Relaxed structures from a DFT study of CH4 adsorbed on bare W(110)

They can include metastable forms and reference structures, such as a clean host or a free molecule. Learned potentials proposed many of the starting structures, and made any amorphous part.

A slab (CH4W64), relaxed in r2SCAN+rVV10 with the first 32 atoms held:
69
Lattice="10.9511 0 0 -3.6504 10.3248 0 0 0 24" pbc="T T F"
W 0.913 1.291 5
W 3.65 1.291 5
W 6.388 1.291 5
W 9.126 1.291 5
W 0 3.872 5
W 2.738 3.872 5
W 5.476 3.872 5
W 8.213 3.872 5
W -0.913 6.453 5
W 1.825 6.453 5
W 4.563 6.453 5
W 7.301 6.453 5
W -1.825 9.034 5
W 0.913 9.034 5
W 3.65 9.034 5
W 6.388 9.034 5
W 0 0 7.235
W 2.738 0 7.235
W 5.476 0 7.235
W 8.213 0 7.235
W -0.913 2.581 7.235
W 1.825 2.581 7.235
W 4.563 2.581 7.235
W 7.301 2.581 7.235
W -1.825 5.162 7.235
W 0.913 5.162 7.235
W 3.65 5.162 7.235
W 6.388 5.162 7.235
W -2.738 7.744 7.235
W 0 7.744 7.235
W 2.738 7.744 7.235
W 5.476 7.744 7.235
W 0.913 1.292 9.479
W 3.651 1.29 9.478
W 6.389 1.29 9.477
W 9.126 1.29 9.479
W 0 3.872 9.478
W 2.739 3.873 9.48
W 5.475 3.872 9.478
W 8.214 3.871 9.477
W -0.913 6.454 9.477
W 1.826 6.452 9.478
W 4.562 6.452 9.48
W 7.301 6.453 9.478
W -1.825 9.034 9.479
W 0.912 9.034 9.477
W 3.65 9.034 9.478
W 6.388 9.033 9.48
W 0 0 11.644
W 5.476 0 11.641
W 8.214 0.001 11.641
W 1.823 2.578 11.639
W 4.564 2.575 11.634
W 7.3 2.582 11.641
W 10.037 2.581 11.641
W -1.825 5.162 11.641
W 0.907 5.161 11.635
W 6.394 5.164 11.634
W -2.737 7.745 11.641
W 0.001 7.743 11.641
W 2.737 7.75 11.635
W 5.478 7.747 11.639
W -0.913 10.324 11.641
W 3.65 5.163 11.659
H 3.154 5.553 14.321
H 4.555 4.484 14.646
C 3.733 5.039 15.097
H 3.074 4.352 15.623
H 4.132 5.789 15.778

A slab (CH4W64), relaxed in r2SCAN+rVV10 with the first 32 atoms held:
69
Lattice="10.9511 0 0 -3.6504 10.3248 0 0 0 24" pbc="T T F"
W 0.913 1.291 5
W 3.65 1.291 5
W 6.388 1.291 5
W 9.126 1.291 5
W 0 3.872 5
W 2.738 3.872 5
W 5.476 3.872 5
W 8.213 3.872 5
W -0.913 6.453 5
W 1.825 6.453 5
W 4.563 6.453 5
W 7.301 6.453 5
W -1.825 9.034 5
W 0.913 9.034 5
W 3.65 9.034 5
W 6.388 9.034 5
W 0 0 7.235
W 2.738 0 7.235
W 5.476 0 7.235
W 8.213 0 7.235
W -0.913 2.581 7.235
W 1.825 2.581 7.235
W 4.563 2.581 7.235
W 7.301 2.581 7.235
W -1.825 5.162 7.235
W 0.913 5.162 7.235
W 3.65 5.162 7.235
W 6.388 5.162 7.235
W -2.738 7.744 7.235
W 0 7.744 7.235
W 2.738 7.744 7.235
W 5.476 7.744 7.235
W 0.913 1.291 9.479
W 3.651 1.29 9.478
W 6.388 1.29 9.478
W 9.126 1.29 9.479
W 0 3.872 9.478
W 2.739 3.873 9.479
W 5.475 3.872 9.478
W 8.214 3.871 9.478
W -0.913 6.453 9.477
W 1.826 6.453 9.477
W 4.562 6.452 9.48
W 7.301 6.453 9.478
W -1.825 9.034 9.479
W 0.912 9.034 9.477
W 3.65 9.034 9.478
W 6.388 9.034 9.479
W 0 0 11.643
W 2.738 -0.001 11.641
W 5.476 0 11.641
W 8.214 0.001 11.642
W -0.913 2.581 11.642
W 1.824 2.579 11.639
W 4.564 2.578 11.637
W 7.301 2.581 11.641
W -1.826 5.163 11.641
W 0.909 5.162 11.636
W 3.651 5.162 11.65
W 6.392 5.163 11.637
W -2.737 7.744 11.641
W 0.001 7.743 11.641
W 2.737 7.747 11.636
W 5.477 7.746 11.64
H 4.052 5.038 14.563
H 2.448 5.759 14.86
C 3.188 5.053 15.234
H 2.753 4.056 15.279
H 3.522 5.362 16.224

A slab (CH4W64), relaxed in r2SCAN+rVV10 with the first 32 atoms held:
69
Lattice="10.9511 0 0 -3.6504 10.3248 0 0 0 24" pbc="T T F"
W 0.913 1.291 5
W 3.65 1.291 5
W 6.388 1.291 5
W 9.126 1.291 5
W 0 3.872 5
W 2.738 3.872 5
W 5.476 3.872 5
W 8.213 3.872 5
W -0.913 6.453 5
W 1.825 6.453 5
W 4.563 6.453 5
W 7.301 6.453 5
W -1.825 9.034 5
W 0.913 9.034 5
W 3.65 9.034 5
W 6.388 9.034 5
W 0 0 7.235
W 2.738 0 7.235
W 5.476 0 7.235
W 8.213 0 7.235
W -0.913 2.581 7.235
W 1.825 2.581 7.235
W 4.563 2.581 7.235
W 7.301 2.581 7.235
W -1.825 5.162 7.235
W 0.913 5.162 7.235
W 3.65 5.162 7.235
W 6.388 5.162 7.235
W -2.738 7.744 7.235
W 0 7.744 7.235
W 2.738 7.744 7.235
W 5.476 7.744 7.235
W 0.913 1.291 9.479
W 3.651 1.29 9.478
W 6.389 1.29 9.477
W 9.126 1.29 9.479
W 0 3.872 9.478
W 2.739 3.873 9.48
W 5.475 3.872 9.477
W 8.214 3.871 9.477
W -0.913 6.453 9.477
W 1.826 6.453 9.478
W 4.562 6.452 9.479
W 7.301 6.453 9.478
W -1.825 9.034 9.479
W 0.912 9.034 9.478
W 3.65 9.034 9.478
W 6.388 9.033 9.479
W 0 0 11.643
W 5.476 -0.001 11.641
W 8.213 0.001 11.641
W -0.913 2.581 11.641
W 1.824 2.579 11.64
W 4.564 2.577 11.636
W 7.3 2.582 11.641
W -1.825 5.162 11.641
W 0.909 5.162 11.637
W 6.393 5.163 11.636
W -2.737 7.744 11.642
W 0 7.743 11.641
W 2.737 7.748 11.637
W 5.477 7.746 11.639
W -0.913 10.324 11.642
W 3.649 5.163 11.652
H 3.31 5.278 14.434
H 4.968 5.534 15.036
H 4.243 3.908 15.086
C 4.047 4.973 15.184
H 3.637 5.187 16.17

A slab (CH4W64), relaxed in r2SCAN+rVV10 with the first 32 atoms held:
69
Lattice="10.9511 0 0 -3.6504 10.3248 0 0 0 24" pbc="T T F"
W 0.913 1.291 5
W 3.65 1.291 5
W 6.388 1.291 5
W 9.126 1.291 5
W 0 3.872 5
W 2.738 3.872 5
W 5.476 3.872 5
W 8.213 3.872 5
W -0.913 6.453 5
W 1.825 6.453 5
W 4.563 6.453 5
W 7.301 6.453 5
W -1.825 9.034 5
W 0.913 9.034 5
W 3.65 9.034 5
W 6.388 9.034 5
W 0 0 7.235
W 2.738 0 7.235
W 5.476 0 7.235
W 8.213 0 7.235
W -0.913 2.581 7.235
W 1.825 2.581 7.235
W 4.563 2.581 7.235
W 7.301 2.581 7.235
W -1.825 5.162 7.235
W 0.913 5.162 7.235
W 3.65 5.162 7.235
W 6.388 5.162 7.235
W -2.738 7.744 7.235
W 0 7.744 7.235
W 2.738 7.744 7.235
W 5.476 7.744 7.235
W 0.913 1.291 9.479
W 3.651 1.29 9.478
W 6.389 1.29 9.478
W 9.126 1.29 9.479
W 0 3.872 9.478
W 2.739 3.873 9.48
W 5.475 3.872 9.478
W 8.214 3.871 9.478
W -0.913 6.453 9.477
W 1.826 6.453 9.477
W 4.562 6.452 9.479
W 7.301 6.453 9.478
W -1.825 9.034 9.479
W 0.912 9.034 9.477
W 3.65 9.034 9.478
W 6.388 9.033 9.479
W 0 0 11.643
W 2.738 -0.001 11.641
W 5.475 0 11.641
W 8.214 0.001 11.642
W -0.913 2.58 11.642
W 1.824 2.579 11.639
W 4.564 2.577 11.637
W 7.301 2.581 11.641
W -1.826 5.162 11.641
W 0.908 5.162 11.636
W 6.392 5.163 11.637
W -2.737 7.744 11.641
W 0 7.743 11.641
W 2.737 7.748 11.636
W 5.477 7.746 11.639
W 3.651 5.161 11.651
H 3.907 4.939 14.448
H 2.249 5.168 15.061
H 3.395 6.532 15.062
C 3.291 5.456 15.191
H 3.636 5.165 16.182

A slab (CH4W64), relaxed in rev-vdW-DF2 with the first 32 atoms held:
69
Lattice="10.9873 0 0 -3.6624 10.3589 0 0 0 24.0792" pbc="T T F"
W 0.916 1.295 5.016
W 3.662 1.295 5.016
W 6.409 1.295 5.016
W 9.156 1.295 5.016
W 0 3.885 5.016
W 2.747 3.885 5.016
W 5.494 3.885 5.016
W 8.24 3.885 5.016
W -0.916 6.474 5.016
W 1.831 6.474 5.016
W 4.578 6.474 5.016
W 7.325 6.474 5.016
W -1.831 9.064 5.016
W 0.916 9.064 5.016
W 3.662 9.064 5.016
W 6.409 9.064 5.016
W 0 0 7.259
W 2.747 0 7.259
W 5.494 0 7.259
W 8.24 0 7.259
W -0.916 2.59 7.259
W 1.831 2.59 7.259
W 4.578 2.59 7.259
W 7.325 2.59 7.259
W -1.831 5.179 7.259
W 0.916 5.179 7.259
W 3.662 5.179 7.259
W 6.409 5.179 7.259
W -2.747 7.77 7.259
W 0 7.77 7.259
W 2.747 7.77 7.259
W 5.494 7.77 7.259
W 0.916 1.295 9.506
W 3.663 1.295 9.505
W 6.41 1.295 9.505
W 9.156 1.295 9.505
W 0 3.885 9.505
W 2.747 3.885 9.505
W 5.494 3.884 9.504
W 8.241 3.884 9.505
W -0.916 6.474 9.505
W 1.831 6.474 9.504
W 4.577 6.474 9.506
W 7.325 6.474 9.505
W -1.831 9.064 9.505
W 0.915 9.064 9.505
W 3.662 9.064 9.505
W 6.409 9.063 9.506
W 0 0 11.674
W 2.747 -0.001 11.674
W 5.494 0 11.673
W 8.24 0 11.673
W -0.916 2.59 11.673
W 1.83 2.588 11.672
W 4.578 2.587 11.67
W 7.325 2.59 11.673
W -1.831 5.179 11.673
W 0.913 5.179 11.67
W 3.662 5.18 11.677
W 6.412 5.18 11.67
W -2.747 7.769 11.673
W 0 7.769 11.673
W 2.747 7.771 11.671
W 5.495 7.77 11.673
H 3.397 5.557 14.71
H 4.503 4.214 15.149
H 2.74 4.054 15.429
C 3.588 4.749 15.432
H 3.71 5.186 16.431

A slab (CH4W64), relaxed in vdW-DF2 with the first 32 atoms held:
69
Lattice="11.2424 0 0 -3.7475 10.5994 0 0 0 24.6384" pbc="T T F"
W 0.937 1.325 5.133
W 3.747 1.325 5.133
W 6.558 1.325 5.133
W 9.369 1.325 5.133
W 0 3.975 5.133
W 2.811 3.975 5.133
W 5.622 3.975 5.133
W 8.431 3.975 5.133
W -0.937 6.625 5.133
W 1.873 6.625 5.133
W 4.684 6.625 5.133
W 7.495 6.625 5.133
W -1.874 9.274 5.133
W 0.937 9.274 5.133
W 3.747 9.274 5.133
W 6.558 9.274 5.133
W 0 0 7.427
W 2.811 0 7.427
W 5.622 0 7.427
W 8.431 0 7.427
W -0.937 2.65 7.427
W 1.873 2.65 7.427
W 4.684 2.65 7.427
W 7.495 2.65 7.427
W -1.874 5.299 7.427
W 0.937 5.299 7.427
W 3.747 5.299 7.427
W 6.558 5.299 7.427
W -2.811 7.95 7.427
W 0 7.95 7.427
W 2.811 7.95 7.427
W 5.622 7.95 7.427
W 0.937 1.325 9.73
W 3.748 1.325 9.73
W 6.558 1.325 9.73
W 9.369 1.325 9.73
W 0 3.975 9.73
W 2.811 3.975 9.729
W 5.622 3.974 9.729
W 8.432 3.975 9.73
W -0.937 6.625 9.729
W 1.873 6.625 9.729
W 4.684 6.624 9.73
W 7.495 6.625 9.73
W -1.874 9.275 9.73
W 0.937 9.275 9.73
W 3.747 9.274 9.73
W 6.558 9.274 9.73
W 2.811 0 11.95
W 5.621 0 11.949
W 8.432 0 11.95
W -0.937 2.65 11.95
W 1.873 2.649 11.948
W 4.685 2.649 11.948
W 7.495 2.65 11.949
W -1.874 5.3 11.949
W 0.936 5.3 11.948
W 3.748 5.3 11.948
W 6.559 5.3 11.948
W -2.811 7.95 11.949
W 0 7.949 11.949
W 2.811 7.951 11.948
W 5.622 7.95 11.949
W 0 0 11.95
H 3.277 5.938 15.542
H 4.444 4.595 15.621
H 2.702 4.273 15.796
C 3.502 4.981 16.014
H 3.587 5.118 17.091
